Relaxed crystal structures

Cr2Ge3O10 (Cm), relaxed in r2SCAN+rVV10:
{"group": "Cm", "cell": {"a": 13.101, "b": 6.223, "c": 6.863, "beta": 93.22}, "sites": [["Cr", "2a", 0, 0, 0], ["Cr", "2a", 0.2001, 0, 0.1991], ["Ge", "2a", 0.4008, 0, 0.3964], ["Ge", "2a", 0.6003, 0, 0.5964], ["Ge", "2a", 0.7995, 0, 0.7992], ["Cr", "2a", -0.0004, 0, 0.4986], ["Cr", "2a", 0.8008, 0, 0.2968], ["Ge", "2a", 0.1999, 0, 0.699], ["Ge", "2a", 0.3998, 0, 0.8953], ["Ge", "2a", 0.6001, 0, 0.097], ["O", "2a", 0.0624, 0, 0.7567], ["O", "2a", 0.2612, 0, 0.9521], ["O", "2a", 0.4606, 0, 0.1518], ["O", "2a", 0.659, 0, 0.3521], ["O", "2a", 0.8626, 0, 0.5552], ["O", "2a", 0.9399, 0, 0.2396], ["O", "2a", 0.1397, 0, 0.4424], ["O", "2a", 0.3388, 0, 0.6388], ["O", "2a", 0.5386, 0, 0.841], ["O", "2a", 0.7371, 0, 0.0383], ["O", "4b", 0.0003, 0.3057, 0.497], ["O", "4b", 0.1998, 0.3052, 0.695], ["O", "4b", 0.3981, 0.3036, 0.8958], ["O", "4b", 0.6007, 0.3048, 0.0991], ["O", "4b", 0.8014, 0.3045, 0.2972]]}

Cr2Ge3O10 (Cm), relaxed in r2SCAN+rVV10:
{"group": "Cm", "cell": {"a": 8.488, "b": 6.198, "c": 10.697, "beta": 97.63}, "sites": [["Cr", "2a", 0, 0, 0], ["Cr", "2a", 0.5979, 0, 0.3988], ["Cr", "2a", 0.3992, 0, 0.0995], ["Cr", "2a", 0.7995, 0, 0.6991], ["Ge", "2a", 0.7982, 0, 0.1996], ["Ge", "2a", 0.3986, 0, 0.5981], ["Ge", "2a", 0.2004, 0, 0.8002], ["Ge", "2a", 0.1986, 0, 0.3], ["Ge", "2a", -0.0019, 0, 0.4991], ["Ge", "2a", 0.5999, 0, 0.8991], ["O", "2a", 0.1794, 0, 0.1215], ["O", "2a", 0.9822, 0, 0.3211], ["O", "2a", 0.781, 0, 0.5193], ["O", "2a", 0.5816, 0, 0.7215], ["O", "2a", 0.3843, 0, 0.9191], ["O", "2a", 0.8179, 0, 0.8789], ["O", "2a", 0.619, 0, 0.0755], ["O", "2a", 0.4159, 0, 0.2797], ["O", "2a", 0.2144, 0, 0.4774], ["O", "2a", 0.0173, 0, 0.677], ["O", "4b", 0.3986, 0.3026, 0.1008], ["O", "4b", 0.2001, 0.3032, 0.2968], ["O", "4b", -0.0037, 0.3034, 0.5013], ["O", "4b", 0.799, 0.3042, 0.6987], ["O", "4b", 0.6025, 0.3041, 0.8978]]}

CsTlCrGeBr6 (F-43m), relaxed in r2SCAN+rVV10:
{"group": "F-43m", "cell": {"a": 10.688}, "sites": [["Cs", "4a", 0, 0, 0], ["Tl", "4b", 0.5, 0.5, 0.5], ["Cr", "4c", 0.25, 0.25, 0.25], ["Ge", "4d", 0.75, 0.75, 0.75], ["Br", "24g", 0.0063, 0.25, 0.25]]}

CsTlCrGeBr6 (I4/m), relaxed in r2SCAN+rVV10:
{"group": "I4/m", "cell": {"a": 7.624, "c": 21.231}, "sites": [["Cr", "4c", 0, 0.5, 0], ["Ge", "4d", 0, 0.5, 0.25], ["Cs", "4e", 0, 0, 0.1241], ["Tl", "4e", 0, 0, 0.3882], ["Br", "8g", 0, 0.5, 0.1201], ["Br", "8h", 0.2452, 0.7317, 0], ["Br", "8f", 0.25, 0.25, 0.25]]}

Cr2Ge3O10 (Cm), relaxed in r2SCAN+U+rVV10:
{"group": "Cm", "cell": {"a": 13.163, "b": 6.209, "c": 6.852, "beta": 93.25}, "sites": [["Cr", "2a", 0, 0, 0], ["Cr", "2a", 0.0003, 0, 0.4979], ["Cr", "2a", 0.7999, 0, 0.2962], ["Cr", "2a", 0.6001, 0, 0.1006], ["Ge", "2a", 0.2005, 0, 0.198], ["Ge", "2a", 0.3998, 0, 0.3961], ["Ge", "2a", 0.5999, 0, 0.6006], ["Ge", "2a", 0.8006, 0, 0.7977], ["Ge", "2a", 0.2002, 0, 0.6987], ["Ge", "2a", 0.3998, 0, 0.8966], ["O", "2a", 0.0629, 0, 0.7566], ["O", "2a", 0.2609, 0, 0.9541], ["O", "2a", 0.4583, 0, 0.1532], ["O", "2a", 0.6592, 0, 0.3586], ["O", "2a", 0.8605, 0, 0.5521], ["O", "2a", 0.9402, 0, 0.2379], ["O", "2a", 0.14, 0, 0.4423], ["O", "2a", 0.3383, 0, 0.6398], ["O", "2a", 0.537, 0, 0.8392], ["O", "2a", 0.7414, 0, 0.0446], ["O", "4b", -0.0007, 0.3041, 0.4976], ["O", "4b", 0.1995, 0.3055, 0.7004], ["O", "4b", 0.3983, 0.3035, 0.8937], ["O", "4b", 0.6025, 0.3025, 0.1004], ["O", "4b", 0.8, 0.3052, 0.2989]]}

CrGeV2O6 (R3), relaxed in r2SCAN+rVV10:
{"group": "R3", "cell": {"a": 4.961, "c": 13.826}, "sites": [["V", "3a", 0, 0, 0.154], ["Cr", "3a", 0, 0, 0.3474], ["Ge", "3a", 0, 0, 0.6545], ["V", "3a", 0, 0, 0.8511], ["O", "9b", 0.3048, -0.0214, 0.2561], ["O", "9b", 0.7026, 0.0043, 0.7469]]}

CrGeTe3 (Fdd2), relaxed in r2SCAN+rVV10:
{"group": "Fdd2", "cell": {"a": 8.236, "b": 11.519, "c": 23.698}, "sites": [["Cr", "8a", 0, 0, 0], ["Cr", "8a", 0, 0, 0.1665], ["Ge", "16b", 0.1204, -0.0605, 0.3335], ["Te", "16b", 0.2364, 0.0151, 0.4294], ["Te", "16b", 0.2584, 0.0116, 0.2408], ["Te", "16b", -0.0133, -0.268, 0.3338]]}

Cr2HfGeSe6 (Fdd2), relaxed in r2SCAN:
{"group": "Fdd2", "cell": {"a": 7.652, "b": 10.641, "c": 22.429}, "sites": [["Cr", "8a", 0, 0, 0], ["Cr", "8a", 0, 0, 0.1657], ["Hf", "8a", 0, 0, 0.3311], ["Ge", "8a", 0, 0, 0.4921], ["Se", "16b", 0.2526, 0.0076, 0.4156], ["Se", "16b", 0.2378, 0.008, 0.2452], ["Se", "16b", -0.0226, -0.2503, 0.3313]]}

Cr2HfGeSe6 (Fdd2), relaxed in r2SCAN:
{"group": "Fdd2", "cell": {"a": 7.703, "b": 10.767, "c": 22.116}, "sites": [["Cr", "8a", 0, 0, 0], ["Cr", "8a", 0, 0, 0.1641], ["Hf", "8a", 0, 0, 0.3292], ["Ge", "8a", 0, 0, 0.8358], ["Se", "16b", 0.2545, 0.0096, 0.4163], ["Se", "16b", 0.2377, 0.0117, 0.2449], ["Se", "16b", -0.0184, -0.2468, 0.3314]]}

Cr2ZrGeSe6 (Fdd2), relaxed in r2SCAN:
{"group": "Fdd2", "cell": {"a": 7.735, "b": 10.793, "c": 22.11}, "sites": [["Cr", "8a", 0, 0, 0], ["Cr", "8a", 0, 0, 0.1642], ["Zr", "8a", 0, 0, 0.3289], ["Ge", "8a", 0, 0, 0.836], ["Se", "16b", 0.2569, 0.0099, 0.4167], ["Se", "16b", 0.2394, 0.0122, 0.2444], ["Se", "16b", -0.0195, -0.2481, 0.3315]]}

Cr2ZrGeTe6 (Fdd2), relaxed in r2SCAN+rVV10:
{"group": "Fdd2", "cell": {"a": 8.175, "b": 11.536, "c": 23.763}, "sites": [["Cr", "8a", 0, 0, 0], ["Cr", "8a", 0, 0, 0.1637], ["Zr", "8a", 0, 0, 0.3261], ["Ge", "8a", 0, 0, 0.8378], ["Te", "16b", 0.2523, 0.0085, 0.4172], ["Te", "16b", 0.2491, 0.0094, 0.2431], ["Te", "16b", -0.0119, -0.2499, 0.3315]]}

Cr2TiGeSe6 (Fdd2), relaxed in r2SCAN:
{"group": "Fdd2", "cell": {"a": 7.624, "b": 10.544, "c": 21.906}, "sites": [["Cr", "8a", 0, 0, 0], ["Cr", "8a", 0, 0, 0.1644], ["Ti", "8a", 0, 0, 0.3259], ["Ge", "8a", 0, 0, 0.838], ["Se", "16b", 0.2519, 0.0066, 0.4155], ["Se", "16b", 0.2344, 0.008, 0.2473], ["Se", "16b", -0.0168, -0.2431, 0.3318]]}

Cr2ZrGeS6 (Fdd2), relaxed in r2SCAN+rVV10:
{"group": "Fdd2", "cell": {"a": 7.387, "b": 10.235, "c": 20.881}, "sites": [["Cr", "8a", 0, 0, 0], ["Cr", "8a", 0, 0, 0.1654], ["Zr", "8a", 0, 0, 0.3329], ["Ge", "8a", 0, 0, 0.833], ["S", "16b", 0.261, 0.0104, 0.417], ["S", "16b", 0.2362, 0.0129, 0.2457], ["S", "16b", -0.0228, -0.2487, 0.3321]]}
